Relaxed structures: Pnnm NiSb2(010) on P6/mmm ZrB2(10-11)

3 cells of NiSb2(010) on 4 of ZrB2(10-11), with [101] along [1-210]; the film is strained by +0.0% and −4.9% in the plane and +1.9% along its normal. The learned potential PET-MAD placed the film on the substrate, for up to three pairs of terminations. DFT then relaxed up to 6 Å on each side of the interface, with the rest of the substrate held and the rest of the film rigid, and the same atoms of each slab alone.

The interface (48 B, 12 Ni, 24 Sb and 24 Zr atoms), relaxed in r2SCAN+rVV10:
108
Lattice="-6.3291 0 0 0 -8.965 0 0 0 38.4" pbc="T T F"
B -6.327 -6.495 6.808
B -3.163 -6.495 6.808
B -4.745 -2.013 6.808
B -1.581 -2.013 6.808
Zr -4.746 -8.394 7.055
Zr -1.582 -8.394 7.055
Zr -3.164 -3.911 7.055
Zr 0.001 -3.911 7.055
B -4.745 -5.885 7.285
B -1.581 -5.885 7.285
B -6.327 -1.402 7.285
B -3.163 -1.402 7.285
B -4.746 -4.738 8.834
B -1.582 -4.738 8.834
B -3.164 -0.256 8.834
B 0.001 -0.256 8.834
Zr -3.165 -6.7 9.23
Zr 0 -6.7 9.23
Zr -4.747 -2.218 9.23
Zr -1.583 -2.218 9.23
B -4.747 -8.658 9.539
B -1.583 -8.658 9.539
B -3.165 -4.175 9.539
B 0 -4.175 9.539
B -4.746 -7.543 11.009
B -1.582 -7.543 11.009
B -3.164 -3.06 11.009
B 0 -3.06 11.009
Zr -4.747 -5.016 11.364
Zr -1.582 -5.016 11.364
Zr -3.164 -0.533 11.364
Zr 0 -0.533 11.364
B -3.165 -6.989 11.721
B 0 -6.989 11.721
B -4.747 -2.506 11.721
B -1.582 -2.506 11.721
B -3.165 -5.872 13.166
B 0 -5.872 13.166
B -4.747 -1.389 13.166
B -1.582 -1.389 13.166
Zr -4.745 -7.838 13.522
Zr -1.58 -7.838 13.523
Zr -6.327 -3.351 13.529
Zr -3.162 -3.355 13.528
B -4.745 -5.306 13.882
B -1.58 -5.307 13.882
B -6.326 -0.826 13.88
B -3.163 -0.829 13.88
B -3.161 -8.679 15.346
B -6.327 -8.679 15.351
B -4.745 -4.197 15.355
B -1.576 -4.198 15.37
Zr -3.159 -6.151 15.688
Zr -0.003 -6.153 15.68
Zr -4.738 -1.681 15.706
Zr -1.568 -1.657 15.683
B -4.742 -8.104 16.031
B -1.585 -8.108 16.064
B -3.146 -3.639 16.069
B -0.006 -3.627 16.075
B -4.731 -6.994 17.468
B -1.609 -6.978 17.525
B -3.13 -2.49 17.477
B -6.321 -2.504 17.555
Zr -3.192 -8.914 17.831
Zr -4.742 -4.486 17.844
Zr -6.299 -8.896 17.872
Zr -1.607 -4.45 17.942
B -0.017 -6.442 18.042
B -1.564 -1.971 18.113
B -3.176 -6.423 18.183
B -4.716 -1.954 18.165
Ni -3.39 -5.627 20.142
Sb -5.841 -6.256 20.202
Sb -4.015 -2.981 20.154
Sb -1.579 -0.581 20.177
Ni -5.822 -8.601 21.11
Ni -1.806 -2.759 21.225
Sb -3.522 -7.877 21.659
Sb -1.551 -5.101 21.847
Sb -5.877 -2.016 22.034
Sb -0.469 -7.984 23.334
Sb -4.789 -4.944 23.313
Sb -2.675 -2.004 23.418
Ni -2.767 -8.585 24.177
Ni -0.709 -5.646 24.22
Ni -4.946 -2.634 24.293
Sb -2.985 -6.264 25.117
Sb -0.868 -3.317 25.165
Sb -5.027 -0.268 25.153
Sb -6.122 -6.265 26.502
Sb -4.012 -3.276 26.502
Sb -1.902 -0.288 26.502
Ni -5.962 -8.619 27.413
Ni -3.853 -5.63 27.413
Ni -1.743 -2.642 27.413
Sb -3.701 -7.977 28.291
Sb -1.591 -4.989 28.291
Sb -5.811 -2 28.291
Sb -0.401 -8.077 29.887
Sb -4.62 -5.089 29.887
Sb -2.51 -2.101 29.887
Ni -2.784 -8.633 30.441
Ni -0.674 -5.645 30.441
Ni -4.894 -2.657 30.441
Sb -2.743 -6.422 31.643
Sb -0.633 -3.433 31.643
Sb -4.852 -0.445 31.643

The strained slab of Pnnm NiSb2(010) alone (12 Ni and 24 Sb atoms), relaxed in r2SCAN+rVV10:
36
Lattice="-6.3291 0 0 0 -8.965 0 0 0 25.6" pbc="T T F"
Sb -6.087 -6.356 6.852
Sb -1.357 -0.452 7.013
Sb -3.745 -3.661 7.095
Ni -5.635 -8.417 8.222
Ni -4.026 -5.951 8.22
Ni -1.627 -2.725 8.21
Sb -3.271 -8.232 8.849
Sb -1.596 -5.187 8.789
Sb -5.584 -1.988 8.768
Sb -0.389 -7.988 10.42
Sb -4.769 -5.017 10.385
Sb -2.56 -2.068 10.386
Ni -2.647 -8.673 11.294
Ni -0.675 -5.672 11.297
Ni -4.827 -2.676 11.281
Sb -2.935 -6.309 12.182
Sb -0.763 -3.332 12.214
Sb -4.932 -0.334 12.215
Sb -6.039 -6.312 13.555
Sb -3.929 -3.324 13.555
Sb -1.82 -0.335 13.555
Ni -5.88 -8.666 14.466
Ni -3.77 -5.678 14.466
Ni -1.66 -2.689 14.466
Sb -3.618 -8.024 15.344
Sb -1.509 -5.036 15.344
Sb -5.728 -2.047 15.344
Sb -0.318 -8.124 16.941
Sb -4.537 -5.136 16.941
Sb -2.428 -2.148 16.941
Ni -2.701 -8.681 17.494
Ni -0.592 -5.692 17.494
Ni -4.811 -2.704 17.494
Sb -2.66 -6.469 18.697
Sb -0.55 -3.48 18.697
Sb -4.77 -0.492 18.697
